Relaxed crystal structures

K2LiAlCl6 (P-3m1), relaxed in r2SCAN+rVV10:
{"group": "P-3m1", "cell": {"a": 6.775, "c": 5.912}, "sites": [["K", "2d", "1/3", "2/3", 0.2762], ["Li", "1a", 0, 0, 0], ["Al", "1b", 0, 0, 0.5], ["Cl", "6i", 0.1609, 0.8391, 0.7299]]}

K2SiCl6 (Fm-3m), relaxed in r2SCAN+rVV10:
{"group": "Fm-3m", "cell": {"a": 9.534}, "sites": [["K", "8c", 0.25, 0.25, 0.25], ["Si", "4a", 0, 0, 0], ["Cl", "24e", 0.2328, 0, 0]]}

KBCl4 (Cmcm), relaxed in r2SCAN+rVV10:
{"group": "Cmcm", "cell": {"a": 8.914, "b": 7.836, "c": 9.289}, "sites": [["K", "4c", 0, 0.6743, 0.25], ["B", "4c", 0, 0.1653, 0.25], ["Cl", "8f", 0, 0.3055, 0.0883], ["Cl", "8g", 0.1694, 0.0272, 0.25]]}

KBCl4 (I-42m), relaxed in r2SCAN+rVV10:
{"group": "I-42m", "cell": {"a": 6.334, "c": 7.82}, "sites": [["K", "2b", 0, 0, 0.5], ["B", "2a", 0, 0, 0], ["Cl", "8i", 0.1684, 0.1684, 0.1392]]}

KBICl3 (Cm), relaxed in r2SCAN+rVV10:
{"group": "Cm", "cell": {"a": 8.203, "b": 8.632, "c": 6.195, "beta": 127.82}, "sites": [["K", "2a", 0.527, 0, 0.01], ["B", "2a", -0.0666, 0, -0.1272], ["I", "2a", 0.2573, 0, 0.2826], ["Cl", "2a", 0.9628, 0, 0.6005], ["Cl", "4b", 0.7919, 0.1743, -0.1504]]}

KMg2InCl6 (P4/mmm), relaxed in r2SCAN+rVV10:
{"group": "P4/mmm", "cell": {"a": 4.938, "c": 9.879}, "sites": [["K", "1a", 0, 0, 0], ["In", "1b", 0, 0, 0.5], ["Mg", "2h", 0.5, 0.5, 0.2499], ["Cl", "1c", 0.5, 0.5, 0], ["Cl", "1d", 0.5, 0.5, 0.5], ["Cl", "4i", 0, 0.5, 0.2486]]}

KBICl3 (P21), relaxed in r2SCAN+rVV10:
{"group": "P2_1", "cell": {"a": 6.499, "b": 6.509, "c": 8.083, "beta": 96.84}, "sites": [["K", "2a", 0.2656, 0, 0.2654], ["B", "2a", 0.2497, 0.0892, 0.7478], ["I", "2a", 0.9466, 1.0007, 0.8451], ["Cl", "2a", 0.1955, 0.2944, 0.59], ["Cl", "2a", 0.3578, 0.8609, 0.6508], ["Cl", "2a", 0.4294, 0.1869, 0.9242]]}

KBICl3 (P21), relaxed in r2SCAN:
{"group": "P2_1", "cell": {"a": 6.65, "b": 6.645, "c": 8.191, "beta": 96.08}, "sites": [["K", "2a", 0.2635, 0, 0.2618], ["B", "2a", 0.2493, 0.0867, 0.7448], ["I", "2a", 0.9509, 0.0018, 0.8435], ["Cl", "2a", 0.1975, 0.2877, 0.5898], ["Cl", "2a", 0.354, 0.8625, 0.6487], ["Cl", "2a", 0.4247, 0.181, 0.918]]}

KBCl4 (P21), relaxed in r2SCAN+rVV10:
{"group": "P2_1", "cell": {"a": 6.308, "b": 6.082, "c": 7.85, "beta": 93.24}, "sites": [["K", "2a", 0.2286, 0, 0.2457], ["B", "2a", 0.2329, 0.0731, 0.7465], ["Cl", "2a", 0.0108, 0.4827, 0.1469], ["Cl", "2a", 0.1565, 0.2797, 0.5796], ["Cl", "2a", 0.3622, 0.8363, 0.6465], ["Cl", "2a", 0.4164, 0.2039, 0.91]]}
